Relaxed structures from a DFT study of RuH2(PF3) adsorbed on Al-terminated RuAl(100)

They can include metastable forms and reference structures, such as a clean host or a free molecule. Learned potentials proposed many of the starting structures, and made any amorphous part.

A slab (Al48F3H2PRu37), relaxed in rev-vdW-DF2 with the first 48 atoms held:
91
Lattice="10.7907 0 0 -4.1503 9.9606 0 0 0 27.5" pbc="T T F"
Al 0 0 6
Al 4.15 0.83 6
Al 8.3 1.66 6
Al 1.66 2.49 6
Al 5.81 3.32 6
Al -0.83 4.15 6
Al 3.32 4.98 6
Al 7.471 5.81 6
Al 0.83 6.64 6
Al 4.98 7.471 6
Al -1.66 8.3 6
Al 2.49 9.131 6
Ru 2.075 0.415 7.496
Ru 6.225 1.245 7.496
Ru -0.415 2.075 7.496
Ru 3.735 2.905 7.496
Ru 7.886 3.735 7.496
Ru 1.245 4.565 7.496
Ru 5.395 5.395 7.496
Ru -1.245 6.225 7.496
Ru 2.905 7.056 7.496
Ru 7.055 7.886 7.496
Ru 0.415 8.716 7.496
Ru 4.565 9.546 7.496
Al 0 0 8.993
Al 4.15 0.83 8.993
Al 8.3 1.66 8.993
Al 1.66 2.49 8.993
Al 5.81 3.32 8.993
Al -0.83 4.15 8.993
Al 3.32 4.98 8.993
Al 7.471 5.81 8.993
Al 0.83 6.64 8.993
Al 4.98 7.471 8.993
Al -1.66 8.3 8.993
Al 2.49 9.131 8.993
Ru 2.075 0.415 10.489
Ru 6.225 1.245 10.489
Ru -0.415 2.075 10.489
Ru 3.735 2.905 10.489
Ru 7.886 3.735 10.489
Ru 1.245 4.565 10.489
Ru 5.395 5.395 10.489
Ru -1.245 6.225 10.489
Ru 2.905 7.056 10.489
Ru 7.055 7.886 10.489
Ru 0.415 8.716 10.489
Ru 4.565 9.546 10.489
Al 0 0.016 11.982
Al 4.144 0.832 11.973
Al 8.307 1.659 11.973
Al 1.66 2.474 11.982
Al 5.807 3.323 11.972
Al -0.825 4.144 11.98
Al 3.33 4.985 11.979
Al 7.463 5.813 11.979
Al 0.838 6.637 11.979
Al 4.97 7.466 11.979
Al -1.665 8.307 11.98
Al 2.493 9.127 11.972
Ru -1.244 6.225 13.44
Ru 6.225 1.245 13.526
Ru 3.742 2.903 13.532
Ru 7.887 3.745 13.499
Ru 1.247 4.566 13.508
Ru 7.053 7.885 13.507
Ru 0.413 8.707 13.498
Ru 4.558 9.548 13.532
Ru 2.079 0.384 13.567
Ru -0.419 2.106 13.567
Ru 5.414 5.4 13.553
Ru 2.886 7.051 13.553
Al 10.786 0 14.797
Al 4.154 0.81 14.796
Al 8.297 1.68 14.795
Al 1.665 2.49 14.797
Al 5.834 3.326 14.798
Al 3.313 4.978 14.799
Al 4.988 7.473 14.798
Al 2.466 9.124 14.798
Al -0.842 4.206 14.922
Al 7.529 5.825 14.919
Al 0.772 6.628 14.92
Al -1.649 8.243 14.922
Ru -1.246 6.222 16.43
H -0.929 4.541 16.659
H -1.555 7.905 16.653
P -1.288 6.2 18.615
F -0.323 5.24 19.433
F 8.157 5.786 19.357
F -1.008 7.518 19.456

A slab (Al48F3H2PRu37), relaxed in rev-vdW-DF2 with the first 48 atoms held:
91
Lattice="10.7907 0 0 -4.1503 9.9606 0 0 0 27.5" pbc="T T F"
Al 0 0 6
Al 4.15 0.83 6
Al 8.3 1.66 6
Al 1.66 2.49 6
Al 5.81 3.32 6
Al -0.83 4.15 6
Al 3.32 4.98 6
Al 7.471 5.81 6
Al 0.83 6.64 6
Al 4.98 7.471 6
Al -1.66 8.3 6
Al 2.49 9.131 6
Ru 2.075 0.415 7.496
Ru 6.225 1.245 7.496
Ru -0.415 2.075 7.496
Ru 3.735 2.905 7.496
Ru 7.886 3.735 7.496
Ru 1.245 4.565 7.496
Ru 5.395 5.395 7.496
Ru -1.245 6.225 7.496
Ru 2.905 7.056 7.496
Ru 7.055 7.886 7.496
Ru 0.415 8.716 7.496
Ru 4.565 9.546 7.496
Al 0 0 8.993
Al 4.15 0.83 8.993
Al 8.3 1.66 8.993
Al 1.66 2.49 8.993
Al 5.81 3.32 8.993
Al -0.83 4.15 8.993
Al 3.32 4.98 8.993
Al 7.471 5.81 8.993
Al 0.83 6.64 8.993
Al 4.98 7.471 8.993
Al -1.66 8.3 8.993
Al 2.49 9.131 8.993
Ru 2.075 0.415 10.489
Ru 6.225 1.245 10.489
Ru -0.415 2.075 10.489
Ru 3.735 2.905 10.489
Ru 7.886 3.735 10.489
Ru 1.245 4.565 10.489
Ru 5.395 5.395 10.489
Ru -1.245 6.225 10.489
Ru 2.905 7.056 10.489
Ru 7.055 7.886 10.489
Ru 0.415 8.716 10.489
Ru 4.565 9.546 10.489
Al 4.143 0.838 11.979
Al 8.305 1.657 11.972
Al 1.661 2.509 11.982
Al 5.803 3.322 11.973
Al -0.823 4.147 11.973
Al 3.32 4.964 11.982
Al 7.469 5.813 11.971
Al 0.832 6.632 11.979
Al 4.99 7.475 11.977
Al -1.668 8.303 11.974
Al 2.499 9.129 11.982
Al 6.63 9.957 11.98
Ru 0.411 8.715 13.436
Ru 2.073 0.421 13.509
Ru 6.22 1.233 13.495
Ru -0.421 2.078 13.534
Ru 7.886 3.736 13.527
Ru 5.403 5.393 13.532
Ru -1.241 6.229 13.502
Ru 2.903 7.059 13.503
Ru 7.07 7.889 13.545
Ru 3.74 2.873 13.569
Ru 1.241 4.598 13.569
Ru 4.545 9.54 13.56
Al 0.008 0 14.797
Al 8.276 1.656 14.796
Al 1.655 2.494 14.802
Al 5.815 3.298 14.793
Al -0.832 4.166 14.801
Al 3.326 4.983 14.794
Al 7.493 5.82 14.798
Al 4.97 7.465 14.798
Al 4.17 0.772 14.931
Al 0.826 6.7 14.931
Al -1.597 8.316 14.862
Al 2.444 9.12 14.943
Ru 0.557 8.742 16.45
H 4.267 0.435 16.68
H 0.761 7.044 16.681
P 1.468 8.921 18.418
F 6.368 0.313 18.799
F 2.659 7.94 18.811
F 0.654 8.775 19.776

A slab (Al48F3H2PRu37), relaxed in rev-vdW-DF2 with the first 48 atoms held:
91
Lattice="10.7907 0 0 -4.1503 9.9606 0 0 0 27.5" pbc="T T F"
Al 0 0 6
Al 4.15 0.83 6
Al 8.3 1.66 6
Al 1.66 2.49 6
Al 5.81 3.32 6
Al -0.83 4.15 6
Al 3.32 4.98 6
Al 7.471 5.81 6
Al 0.83 6.64 6
Al 4.98 7.471 6
Al -1.66 8.3 6
Al 2.49 9.131 6
Ru 2.075 0.415 7.496
Ru 6.225 1.245 7.496
Ru -0.415 2.075 7.496
Ru 3.735 2.905 7.496
Ru 7.886 3.735 7.496
Ru 1.245 4.565 7.496
Ru 5.395 5.395 7.496
Ru -1.245 6.225 7.496
Ru 2.905 7.056 7.496
Ru 7.055 7.886 7.496
Ru 0.415 8.716 7.496
Ru 4.565 9.546 7.496
Al 0 0 8.993
Al 4.15 0.83 8.993
Al 8.3 1.66 8.993
Al 1.66 2.49 8.993
Al 5.81 3.32 8.993
Al -0.83 4.15 8.993
Al 3.32 4.98 8.993
Al 7.471 5.81 8.993
Al 0.83 6.64 8.993
Al 4.98 7.471 8.993
Al -1.66 8.3 8.993
Al 2.49 9.131 8.993
Ru 2.075 0.415 10.489
Ru 6.225 1.245 10.489
Ru -0.415 2.075 10.489
Ru 3.735 2.905 10.489
Ru 7.886 3.735 10.489
Ru 1.245 4.565 10.489
Ru 5.395 5.395 10.489
Ru -1.245 6.225 10.489
Ru 2.905 7.056 10.489
Ru 7.055 7.886 10.489
Ru 0.415 8.716 10.489
Ru 4.565 9.546 10.489
Al 10.785 0.005 11.978
Al 4.155 0.825 11.973
Al 8.3 1.672 11.979
Al 1.656 2.492 11.971
Al 5.815 3.319 11.972
Al -0.831 4.139 11.979
Al 3.317 4.986 11.973
Al 7.476 5.804 11.981
Al 0.844 6.647 11.982
Al 4.972 7.473 11.98
Al -1.653 8.299 11.98
Al 2.475 9.124 11.982
Ru 7.055 7.887 13.439
Ru 2.07 0.41 13.498
Ru 6.22 1.25 13.533
Ru 3.735 2.905 13.527
Ru 1.25 4.559 13.532
Ru 5.405 5.402 13.499
Ru -1.246 6.224 13.506
Ru 4.564 9.548 13.509
Ru -0.412 2.057 13.55
Ru 7.882 3.756 13.556
Ru 2.935 7.063 13.567
Ru 0.384 8.707 13.567
Al 4.132 0.825 14.797
Al 8.302 1.653 14.798
Al 1.662 2.466 14.797
Al 5.806 3.344 14.798
Al -0.83 4.159 14.798
Al 3.341 4.985 14.794
Al 0.831 6.635 14.796
Al 2.487 9.135 14.798
Al 7.463 5.867 14.934
Al 5.035 7.48 14.923
Al -1.718 8.287 14.924
Al 6.652 9.899 14.901
Ru 7.056 7.838 16.432
H 5.375 7.526 16.666
H -2.071 8.241 16.653
P 7.076 7.556 18.598
F 6.389 6.261 19.213
F -2.353 7.453 19.407
F 6.364 8.611 19.551

A slab (Al48F3H2PRu37), relaxed in rev-vdW-DF2 with the first 48 atoms held:
91
Lattice="10.7907 0 0 -4.1503 9.9606 0 0 0 27.5" pbc="T T F"
Al 0 0 6
Al 4.15 0.83 6
Al 8.3 1.66 6
Al 1.66 2.49 6
Al 5.81 3.32 6
Al -0.83 4.15 6
Al 3.32 4.98 6
Al 7.471 5.81 6
Al 0.83 6.64 6
Al 4.98 7.471 6
Al -1.66 8.3 6
Al 2.49 9.131 6
Ru 2.075 0.415 7.496
Ru 6.225 1.245 7.496
Ru -0.415 2.075 7.496
Ru 3.735 2.905 7.496
Ru 7.886 3.735 7.496
Ru 1.245 4.565 7.496
Ru 5.395 5.395 7.496
Ru -1.245 6.225 7.496
Ru 2.905 7.056 7.496
Ru 7.055 7.886 7.496
Ru 0.415 8.716 7.496
Ru 4.565 9.546 7.496
Al 0 0 8.993
Al 4.15 0.83 8.993
Al 8.3 1.66 8.993
Al 1.66 2.49 8.993
Al 5.81 3.32 8.993
Al -0.83 4.15 8.993
Al 3.32 4.98 8.993
Al 7.471 5.81 8.993
Al 0.83 6.64 8.993
Al 4.98 7.471 8.993
Al -1.66 8.3 8.993
Al 2.49 9.131 8.993
Ru 2.075 0.415 10.489
Ru 6.225 1.245 10.489
Ru -0.415 2.075 10.489
Ru 3.735 2.905 10.489
Ru 7.886 3.735 10.489
Ru 1.245 4.565 10.489
Ru 5.395 5.395 10.489
Ru -1.245 6.225 10.489
Ru 2.905 7.056 10.489
Ru 7.055 7.886 10.489
Ru 0.415 8.716 10.489
Ru 4.565 9.546 10.489
Al 0.009 0.005 11.977
Al 4.142 0.833 11.975
Al 8.309 1.658 11.982
Al 1.65 2.486 11.98
Al 5.803 3.327 11.979
Al -0.826 4.147 11.972
Al 3.321 4.998 11.982
Al 7.463 5.811 11.973
Al 0.837 6.638 11.973
Al 4.98 7.454 11.983
Al -1.662 8.303 11.971
Al 2.492 9.122 11.98
Ru 6.222 1.244 13.437
Ru 2.09 0.419 13.546
Ru 3.733 2.911 13.509
Ru 7.881 3.723 13.496
Ru 1.239 4.568 13.533
Ru -1.245 6.226 13.527
Ru 7.063 7.883 13.532
Ru 0.419 8.719 13.502
Ru 4.564 9.549 13.504
Ru -0.435 2.07 13.56
Ru 5.4 5.363 13.569
Ru 2.901 7.087 13.569
Al 1.668 2.491 14.797
Al -0.854 4.146 14.796
Al 3.316 4.983 14.802
Al 7.475 5.788 14.793
Al 0.828 6.656 14.801
Al 4.986 7.473 14.794
Al -1.638 8.31 14.798
Al 6.631 9.956 14.799
Al 4.213 0.846 14.866
Al 8.254 1.649 14.944
Al 5.829 3.262 14.931
Al 2.485 9.189 14.93
Ru 6.358 1.267 16.447
H 5.917 2.92 16.677
H 2.423 9.531 16.679
P 7.196 1.424 18.45
F 8.417 0.483 18.849
F 7.865 2.793 18.91
F 6.34 1.184 19.768
